Relaxed structures from a DFT study of Al(hfac) adsorbed on Ir(111)

They can include metastable forms and reference structures, such as a clean host or a free molecule. Learned potentials proposed many of the starting structures, and made any amorphous part.

A slab (AlC5F6HIr150O2), relaxed in rev-vdW-DF2 with the first 100 atoms held:
165
Lattice="13.643 0 0 -6.8215 11.8152 0 0 0 30" pbc="T T F"
Ir 1.364 0.788 6
Ir 4.093 0.788 6
Ir 6.821 0.788 6
Ir 9.55 0.788 6
Ir 12.279 0.788 6
Ir 0 3.151 6
Ir 2.729 3.151 6
Ir 5.457 3.151 6
Ir 8.186 3.151 6
Ir 10.914 3.151 6
Ir -1.364 5.514 6
Ir 1.364 5.514 6
Ir 4.093 5.514 6
Ir 6.822 5.514 6
Ir 9.55 5.514 6
Ir -2.729 7.877 6
Ir 0 7.877 6
Ir 2.729 7.877 6
Ir 5.457 7.877 6
Ir 8.186 7.877 6
Ir -4.093 10.24 6
Ir -1.364 10.24 6
Ir 1.364 10.24 6
Ir 4.093 10.24 6
Ir 6.822 10.24 6
Ir 0 0 8.228
Ir 2.729 0 8.228
Ir 5.457 0 8.228
Ir 8.186 0 8.228
Ir 10.914 0 8.228
Ir -1.364 2.363 8.228
Ir 1.364 2.363 8.228
Ir 4.093 2.363 8.228
Ir 6.822 2.363 8.228
Ir 9.55 2.363 8.228
Ir -2.729 4.726 8.228
Ir 0 4.726 8.228
Ir 2.729 4.726 8.228
Ir 5.457 4.726 8.228
Ir 8.186 4.726 8.228
Ir -4.093 7.089 8.228
Ir -1.364 7.089 8.228
Ir 1.364 7.089 8.228
Ir 4.093 7.089 8.228
Ir 6.821 7.089 8.228
Ir -5.457 9.452 8.228
Ir -2.729 9.452 8.228
Ir 0 9.452 8.228
Ir 2.729 9.452 8.228
Ir 5.457 9.452 8.228
Ir 0 1.575 10.456
Ir 2.729 1.575 10.456
Ir 5.457 1.575 10.456
Ir 8.186 1.575 10.456
Ir 10.914 1.575 10.456
Ir -1.364 3.938 10.456
Ir 1.364 3.938 10.456
Ir 4.093 3.938 10.456
Ir 6.822 3.938 10.456
Ir 9.55 3.938 10.456
Ir -2.729 6.301 10.456
Ir 0 6.301 10.456
Ir 2.729 6.301 10.456
Ir 5.457 6.301 10.456
Ir 8.186 6.301 10.456
Ir -4.093 8.665 10.456
Ir -1.364 8.665 10.456
Ir 1.364 8.665 10.456
Ir 4.093 8.665 10.456
Ir 6.821 8.665 10.456
Ir -5.457 11.027 10.456
Ir -2.729 11.027 10.456
Ir 0 11.027 10.456
Ir 2.729 11.027 10.456
Ir 5.457 11.027 10.456
Ir 1.364 0.788 12.684
Ir 4.093 0.788 12.684
Ir 6.821 0.788 12.684
Ir 9.55 0.788 12.684
Ir 12.279 0.788 12.684
Ir 0 3.151 12.684
Ir 2.729 3.151 12.684
Ir 5.457 3.151 12.684
Ir 8.186 3.151 12.684
Ir 10.914 3.151 12.684
Ir -1.364 5.514 12.684
Ir 1.364 5.514 12.684
Ir 4.093 5.514 12.684
Ir 6.822 5.514 12.684
Ir 9.55 5.514 12.684
Ir -2.729 7.877 12.684
Ir 0 7.877 12.684
Ir 2.729 7.877 12.684
Ir 5.457 7.877 12.684
Ir 8.186 7.877 12.684
Ir -4.093 10.24 12.684
Ir -1.364 10.24 12.684
Ir 1.364 10.24 12.684
Ir 4.093 10.24 12.684
Ir 6.822 10.24 12.684
Ir 0.001 0.005 14.912
Ir 2.73 0.001 14.908
Ir 10.917 0.001 14.906
Ir -1.356 2.365 14.903
Ir 1.361 2.367 14.905
Ir 4.092 2.364 14.902
Ir 6.824 2.362 14.902
Ir 9.555 2.364 14.902
Ir -2.727 4.732 14.893
Ir 0.004 4.721 14.928
Ir 2.727 4.73 14.898
Ir 5.458 4.725 14.908
Ir 8.188 4.724 14.905
Ir -4.089 7.087 14.909
Ir -1.364 7.081 14.902
Ir 1.366 7.08 14.904
Ir 4.092 7.087 14.911
Ir 6.823 7.088 14.903
Ir 0.002 9.448 14.903
Ir -5.455 9.452 14.903
Ir -2.726 9.451 14.904
Ir 2.73 9.45 14.904
Ir 5.459 9.452 14.903
Ir -1.363 11.814 14.902
Ir 1.367 11.814 14.904
Ir 0.001 1.558 17.089
Ir 2.733 1.571 17.09
Ir 5.463 1.572 17.085
Ir 8.183 1.574 17.087
Ir 10.91 1.571 17.091
Ir -1.416 3.923 17.121
Ir 4.098 3.937 17.088
Ir 6.823 3.937 17.089
Ir 9.549 3.938 17.088
Ir -2.74 6.308 17.089
Ir -0.004 6.341 17.113
Ir 2.743 6.309 17.088
Ir 5.463 6.302 17.089
Ir 8.181 6.302 17.089
Ir -4.096 8.668 17.089
Ir -1.364 8.665 17.089
Ir 1.365 8.667 17.09
Ir 4.095 8.669 17.09
Ir 6.823 8.664 17.088
Ir -5.454 11.023 17.09
Ir -2.725 11.025 17.089
Ir 0 11.029 17.087
Ir 2.729 11.026 17.089
Ir 5.454 11.025 17.09
Ir 1.418 3.916 17.151
Al 0.042 4.511 19.087
O 0.226 5.876 20.311
O -0.573 3.345 20.38
F -0.916 8.296 21.157
F 10.804 2.021 21.344
C -0.457 5.992 21.393
C -1.172 3.69 21.461
C -1.203 4.979 21.996
C -0.386 7.396 22.011
C 11.75 2.528 22.159
F 0.895 7.737 22.247
F 12.626 1.548 22.455
H -1.752 5.177 22.911
F -1.066 7.468 23.175
F 11.154 2.923 23.305

A slab (AlC5F6HIr150O2), relaxed in rev-vdW-DF2 with the first 100 atoms held:
165
Lattice="13.643 0 0 -6.8215 11.8152 0 0 0 30" pbc="T T F"
Ir 1.364 0.788 6
Ir 4.093 0.788 6
Ir 6.821 0.788 6
Ir 9.55 0.788 6
Ir 12.279 0.788 6
Ir 0 3.151 6
Ir 2.729 3.151 6
Ir 5.457 3.151 6
Ir 8.186 3.151 6
Ir 10.914 3.151 6
Ir -1.364 5.514 6
Ir 1.364 5.514 6
Ir 4.093 5.514 6
Ir 6.822 5.514 6
Ir 9.55 5.514 6
Ir -2.729 7.877 6
Ir 0 7.877 6
Ir 2.729 7.877 6
Ir 5.457 7.877 6
Ir 8.186 7.877 6
Ir -4.093 10.24 6
Ir -1.364 10.24 6
Ir 1.364 10.24 6
Ir 4.093 10.24 6
Ir 6.822 10.24 6
Ir 0 0 8.228
Ir 2.729 0 8.228
Ir 5.457 0 8.228
Ir 8.186 0 8.228
Ir 10.914 0 8.228
Ir -1.364 2.363 8.228
Ir 1.364 2.363 8.228
Ir 4.093 2.363 8.228
Ir 6.822 2.363 8.228
Ir 9.55 2.363 8.228
Ir -2.729 4.726 8.228
Ir 0 4.726 8.228
Ir 2.729 4.726 8.228
Ir 5.457 4.726 8.228
Ir 8.186 4.726 8.228
Ir -4.093 7.089 8.228
Ir -1.364 7.089 8.228
Ir 1.364 7.089 8.228
Ir 4.093 7.089 8.228
Ir 6.821 7.089 8.228
Ir -5.457 9.452 8.228
Ir -2.729 9.452 8.228
Ir 0 9.452 8.228
Ir 2.729 9.452 8.228
Ir 5.457 9.452 8.228
Ir 0 1.575 10.456
Ir 2.729 1.575 10.456
Ir 5.457 1.575 10.456
Ir 8.186 1.575 10.456
Ir 10.914 1.575 10.456
Ir -1.364 3.938 10.456
Ir 1.364 3.938 10.456
Ir 4.093 3.938 10.456
Ir 6.822 3.938 10.456
Ir 9.55 3.938 10.456
Ir -2.729 6.301 10.456
Ir 0 6.301 10.456
Ir 2.729 6.301 10.456
Ir 5.457 6.301 10.456
Ir 8.186 6.301 10.456
Ir -4.093 8.665 10.456
Ir -1.364 8.665 10.456
Ir 1.364 8.665 10.456
Ir 4.093 8.665 10.456
Ir 6.821 8.665 10.456
Ir -5.457 11.027 10.456
Ir -2.729 11.027 10.456
Ir 0 11.027 10.456
Ir 2.729 11.027 10.456
Ir 5.457 11.027 10.456
Ir 1.364 0.788 12.684
Ir 4.093 0.788 12.684
Ir 6.821 0.788 12.684
Ir 9.55 0.788 12.684
Ir 12.279 0.788 12.684
Ir 0 3.151 12.684
Ir 2.729 3.151 12.684
Ir 5.457 3.151 12.684
Ir 8.186 3.151 12.684
Ir 10.914 3.151 12.684
Ir -1.364 5.514 12.684
Ir 1.364 5.514 12.684
Ir 4.093 5.514 12.684
Ir 6.822 5.514 12.684
Ir 9.55 5.514 12.684
Ir -2.729 7.877 12.684
Ir 0 7.877 12.684
Ir 2.729 7.877 12.684
Ir 5.457 7.877 12.684
Ir 8.186 7.877 12.684
Ir -4.093 10.24 12.684
Ir -1.364 10.24 12.684
Ir 1.364 10.24 12.684
Ir 4.093 10.24 12.684
Ir 6.822 10.24 12.684
Ir 2.728 0.001 14.9
Ir 5.463 -0.001 14.906
Ir -1.363 2.36 14.908
Ir 1.367 2.364 14.904
Ir 4.093 2.365 14.903
Ir 6.827 2.357 14.902
Ir 9.554 2.358 14.903
Ir -2.722 4.725 14.901
Ir 0.008 4.729 14.908
Ir 2.73 4.737 14.917
Ir 5.457 4.722 14.898
Ir 8.191 4.723 14.897
Ir -4.088 7.089 14.896
Ir -1.355 7.089 14.904
Ir 1.387 7.072 14.903
Ir 4.085 7.084 14.913
Ir 6.822 7.088 14.906
Ir 5.433 9.441 14.947
Ir -2.729 9.453 14.898
Ir -0.008 9.464 14.874
Ir 2.729 9.451 14.924
Ir 8.183 9.454 14.896
Ir 1.368 11.808 14.903
Ir 4.091 11.808 14.903
Ir 6.815 11.81 14.907
Ir 1.281 8.645 17.044
Ir 0.006 1.586 17.092
Ir 2.732 1.575 17.085
Ir 5.454 1.582 17.087
Ir 8.186 1.579 17.087
Ir 10.919 1.581 17.092
Ir -1.364 3.938 17.09
Ir 1.361 3.939 17.091
Ir 4.094 3.927 17.08
Ir 6.832 3.929 17.08
Ir 9.554 3.943 17.085
Ir -2.729 6.299 17.085
Ir -0.005 6.299 17.096
Ir 5.491 6.277 17.066
Ir 8.203 6.3 17.082
Ir 4.126 8.643 17.135
Ir -4.096 8.665 17.084
Ir -1.376 8.672 17.079
Ir 6.845 8.67 17.083
Ir -5.451 11.029 17.086
Ir -2.734 11.028 17.086
Ir -0.016 11.036 17.088
Ir 5.477 11.05 17.092
Ir 2.738 11.078 17.172
Ir 2.75 6.316 17.258
Al 2.359 9.648 19.107
C 2.996 6.96 19.315
O 3.583 8.276 19.25
F 5.265 6.194 19.735
C 1.66 6.914 19.974
H 1.238 5.918 20.106
F 3.623 4.818 20.211
C 3.973 6.122 20.172
C 0.995 7.966 20.527
O 1.349 9.257 20.502
F -1.323 8.447 20.564
F -0.717 6.459 21.246
C -0.346 7.759 21.214
F 3.992 6.577 21.445
F -0.312 8.214 22.485

A slab (AlC5F6HIr150O2), relaxed in rev-vdW-DF2 with the first 100 atoms held:
165
Lattice="13.643 0 0 -6.8215 11.8152 0 0 0 30" pbc="T T F"
Ir 1.364 0.788 6
Ir 4.093 0.788 6
Ir 6.821 0.788 6
Ir 9.55 0.788 6
Ir 12.279 0.788 6
Ir 0 3.151 6
Ir 2.729 3.151 6
Ir 5.457 3.151 6
Ir 8.186 3.151 6
Ir 10.914 3.151 6
Ir -1.364 5.514 6
Ir 1.364 5.514 6
Ir 4.093 5.514 6
Ir 6.822 5.514 6
Ir 9.55 5.514 6
Ir -2.729 7.877 6
Ir 0 7.877 6
Ir 2.729 7.877 6
Ir 5.457 7.877 6
Ir 8.186 7.877 6
Ir -4.093 10.24 6
Ir -1.364 10.24 6
Ir 1.364 10.24 6
Ir 4.093 10.24 6
Ir 6.822 10.24 6
Ir 0 0 8.228
Ir 2.729 0 8.228
Ir 5.457 0 8.228
Ir 8.186 0 8.228
Ir 10.914 0 8.228
Ir -1.364 2.363 8.228
Ir 1.364 2.363 8.228
Ir 4.093 2.363 8.228
Ir 6.822 2.363 8.228
Ir 9.55 2.363 8.228
Ir -2.729 4.726 8.228
Ir 0 4.726 8.228
Ir 2.729 4.726 8.228
Ir 5.457 4.726 8.228
Ir 8.186 4.726 8.228
Ir -4.093 7.089 8.228
Ir -1.364 7.089 8.228
Ir 1.364 7.089 8.228
Ir 4.093 7.089 8.228
Ir 6.821 7.089 8.228
Ir -5.457 9.452 8.228
Ir -2.729 9.452 8.228
Ir 0 9.452 8.228
Ir 2.729 9.452 8.228
Ir 5.457 9.452 8.228
Ir 0 1.575 10.456
Ir 2.729 1.575 10.456
Ir 5.457 1.575 10.456
Ir 8.186 1.575 10.456
Ir 10.914 1.575 10.456
Ir -1.364 3.938 10.456
Ir 1.364 3.938 10.456
Ir 4.093 3.938 10.456
Ir 6.822 3.938 10.456
Ir 9.55 3.938 10.456
Ir -2.729 6.301 10.456
Ir 0 6.301 10.456
Ir 2.729 6.301 10.456
Ir 5.457 6.301 10.456
Ir 8.186 6.301 10.456
Ir -4.093 8.665 10.456
Ir -1.364 8.665 10.456
Ir 1.364 8.665 10.456
Ir 4.093 8.665 10.456
Ir 6.821 8.665 10.456
Ir -5.457 11.027 10.456
Ir -2.729 11.027 10.456
Ir 0 11.027 10.456
Ir 2.729 11.027 10.456
Ir 5.457 11.027 10.456
Ir 1.364 0.788 12.684
Ir 4.093 0.788 12.684
Ir 6.821 0.788 12.684
Ir 9.55 0.788 12.684
Ir 12.279 0.788 12.684
Ir 0 3.151 12.684
Ir 2.729 3.151 12.684
Ir 5.457 3.151 12.684
Ir 8.186 3.151 12.684
Ir 10.914 3.151 12.684
Ir -1.364 5.514 12.684
Ir 1.364 5.514 12.684
Ir 4.093 5.514 12.684
Ir 6.822 5.514 12.684
Ir 9.55 5.514 12.684
Ir -2.729 7.877 12.684
Ir 0 7.877 12.684
Ir 2.729 7.877 12.684
Ir 5.457 7.877 12.684
Ir 8.186 7.877 12.684
Ir -4.093 10.24 12.684
Ir -1.364 10.24 12.684
Ir 1.364 10.24 12.684
Ir 4.093 10.24 12.684
Ir 6.822 10.24 12.684
Ir 5.459 -0.001 14.904
Ir 8.187 0.002 14.911
Ir 10.916 0 14.908
Ir -1.365 2.363 14.902
Ir 1.366 2.362 14.903
Ir 4.097 2.363 14.903
Ir 6.83 2.366 14.904
Ir 9.546 2.362 14.897
Ir -0.001 4.724 14.908
Ir 2.731 4.725 14.904
Ir 5.465 4.729 14.902
Ir 8.192 4.726 14.928
Ir 10.909 4.727 14.906
Ir -1.368 7.085 14.912
Ir 1.365 7.087 14.903
Ir 4.097 7.087 14.909
Ir 6.817 7.085 14.892
Ir 9.552 7.08 14.903
Ir -5.455 9.447 14.902
Ir -2.729 9.45 14.907
Ir 0.001 9.45 14.903
Ir 2.731 9.451 14.903
Ir 5.46 9.451 14.906
Ir -6.82 11.814 14.902
Ir -4.09 11.813 14.904
Ir 0.005 1.572 17.085
Ir 2.727 1.575 17.087
Ir 5.456 1.573 17.09
Ir 8.187 1.559 17.088
Ir 10.918 1.571 17.088
Ir -1.358 3.937 17.09
Ir 1.368 3.937 17.089
Ir 4.093 3.938 17.089
Ir 6.786 3.921 17.11
Ir -2.713 6.309 17.089
Ir 0.005 6.301 17.09
Ir 2.724 6.302 17.089
Ir 5.447 6.308 17.088
Ir 8.173 6.354 17.124
Ir -4.092 8.671 17.091
Ir -1.364 8.668 17.09
Ir 1.366 8.663 17.088
Ir 4.09 8.668 17.089
Ir 6.821 8.666 17.089
Ir -5.457 11.03 17.087
Ir -2.727 11.028 17.089
Ir -0.003 11.024 17.089
Ir 2.731 11.022 17.089
Ir 5.459 11.027 17.089
Ir 9.595 3.901 17.15
Al 8.421 4.823 19.09
O 7.267 4.037 20.295
O 9.184 5.872 20.402
F 4.572 4.025 21.104
C 6.847 4.59 21.376
F -4.252 8.466 21.417
C 8.603 6.24 21.484
C 5.603 3.909 21.966
C 7.423 5.697 21.999
F 5.841 2.6 22.172
C 9.329 7.38 22.213
F -3.056 7.005 22.521
H 6.995 6.091 22.915
F 5.237 4.465 23.141
F 8.699 7.727 23.355

A slab (AlC5F6HIr150O2), relaxed in rev-vdW-DF2 with the first 100 atoms held:
165
Lattice="13.643 0 0 -6.8215 11.8152 0 0 0 30" pbc="T T F"
Ir 1.364 0.788 6
Ir 4.093 0.788 6
Ir 6.821 0.788 6
Ir 9.55 0.788 6
Ir 12.279 0.788 6
Ir 0 3.151 6
Ir 2.729 3.151 6
Ir 5.457 3.151 6
Ir 8.186 3.151 6
Ir 10.914 3.151 6
Ir -1.364 5.514 6
Ir 1.364 5.514 6
Ir 4.093 5.514 6
Ir 6.822 5.514 6
Ir 9.55 5.514 6
Ir -2.729 7.877 6
Ir 0 7.877 6
Ir 2.729 7.877 6
Ir 5.457 7.877 6
Ir 8.186 7.877 6
Ir -4.093 10.24 6
Ir -1.364 10.24 6
Ir 1.364 10.24 6
Ir 4.093 10.24 6
Ir 6.822 10.24 6
Ir 0 0 8.228
Ir 2.729 0 8.228
Ir 5.457 0 8.228
Ir 8.186 0 8.228
Ir 10.914 0 8.228
Ir -1.364 2.363 8.228
Ir 1.364 2.363 8.228
Ir 4.093 2.363 8.228
Ir 6.822 2.363 8.228
Ir 9.55 2.363 8.228
Ir -2.729 4.726 8.228
Ir 0 4.726 8.228
Ir 2.729 4.726 8.228
Ir 5.457 4.726 8.228
Ir 8.186 4.726 8.228
Ir -4.093 7.089 8.228
Ir -1.364 7.089 8.228
Ir 1.364 7.089 8.228
Ir 4.093 7.089 8.228
Ir 6.821 7.089 8.228
Ir -5.457 9.452 8.228
Ir -2.729 9.452 8.228
Ir 0 9.452 8.228
Ir 2.729 9.452 8.228
Ir 5.457 9.452 8.228
Ir 0 1.575 10.456
Ir 2.729 1.575 10.456
Ir 5.457 1.575 10.456
Ir 8.186 1.575 10.456
Ir 10.914 1.575 10.456
Ir -1.364 3.938 10.456
Ir 1.364 3.938 10.456
Ir 4.093 3.938 10.456
Ir 6.822 3.938 10.456
Ir 9.55 3.938 10.456
Ir -2.729 6.301 10.456
Ir 0 6.301 10.456
Ir 2.729 6.301 10.456
Ir 5.457 6.301 10.456
Ir 8.186 6.301 10.456
Ir -4.093 8.665 10.456
Ir -1.364 8.665 10.456
Ir 1.364 8.665 10.456
Ir 4.093 8.665 10.456
Ir 6.821 8.665 10.456
Ir -5.457 11.027 10.456
Ir -2.729 11.027 10.456
Ir 0 11.027 10.456
Ir 2.729 11.027 10.456
Ir 5.457 11.027 10.456
Ir 1.364 0.788 12.684
Ir 4.093 0.788 12.684
Ir 6.821 0.788 12.684
Ir 9.55 0.788 12.684
Ir 12.279 0.788 12.684
Ir 0 3.151 12.684
Ir 2.729 3.151 12.684
Ir 5.457 3.151 12.684
Ir 8.186 3.151 12.684
Ir 10.914 3.151 12.684
Ir -1.364 5.514 12.684
Ir 1.364 5.514 12.684
Ir 4.093 5.514 12.684
Ir 6.822 5.514 12.684
Ir 9.55 5.514 12.684
Ir -2.729 7.877 12.684
Ir 0 7.877 12.684
Ir 2.729 7.877 12.684
Ir 5.457 7.877 12.684
Ir 8.186 7.877 12.684
Ir -4.093 10.24 12.684
Ir -1.364 10.24 12.684
Ir 1.364 10.24 12.684
Ir 4.093 10.24 12.684
Ir 6.822 10.24 12.684
Ir 5.46 -0.001 14.899
Ir 8.193 0.013 14.921
Ir 10.915 0.018 14.915
Ir 9.545 2.349 14.908
Ir 1.361 2.362 14.903
Ir 4.096 2.362 14.9
Ir 6.834 2.361 14.93
Ir 12.269 2.353 14.914
Ir -2.723 4.731 14.887
Ir 0.005 4.727 14.892
Ir 2.735 4.724 14.898
Ir 5.458 4.737 14.871
Ir 8.189 4.723 14.936
Ir -1.364 7.09 14.897
Ir 1.372 7.09 14.893
Ir 4.104 7.088 14.909
Ir 6.831 7.079 14.907
Ir 9.538 7.077 14.92
Ir -2.731 9.448 14.907
Ir 8.185 9.446 14.905
Ir 0.003 9.452 14.901
Ir 2.733 9.459 14.903
Ir 5.46 9.453 14.914
Ir -4.094 11.812 14.899
Ir 6.818 11.814 14.902
Ir 9.645 3.948 17.032
Ir 0.002 1.567 17.086
Ir 2.714 1.571 17.084
Ir 5.418 1.563 17.085
Ir 1.377 3.942 17.082
Ir 4.094 3.94 17.079
Ir 6.753 3.916 17.087
Ir -1.31 3.96 17.06
Ir -2.694 6.328 17.076
Ir 0.014 6.308 17.083
Ir 2.729 6.301 17.084
Ir 5.45 6.301 17.085
Ir -4.097 8.663 17.095
Ir -1.359 8.666 17.085
Ir 1.37 8.659 17.086
Ir 4.09 8.661 17.088
Ir 6.826 8.662 17.094
Ir -5.457 11.028 17.086
Ir -2.738 11.017 17.086
Ir -0.017 11.006 17.081
Ir 2.741 10.998 17.076
Ir 5.462 11.033 17.091
Ir 8.135 1.518 17.215
Ir 8.185 6.312 17.23
Ir 10.898 1.608 17.261
Al 8.187 4.498 19.05
O 9.876 3.665 19.13
C 10.136 2.247 19.181
C 8.844 1.486 19.349
H 8.988 0.425 19.575
C 7.729 2.05 20.035
F -1.399 2.719 20.232
O 7.469 3.3 20.235
F 5.443 1.46 20.39
C 11.099 2.022 20.356
F 0.071 11.638 20.399
F 11.406 0.713 20.492
C 6.705 1.121 20.714
F 10.511 2.421 21.522
F 6.84 1.246 22.055
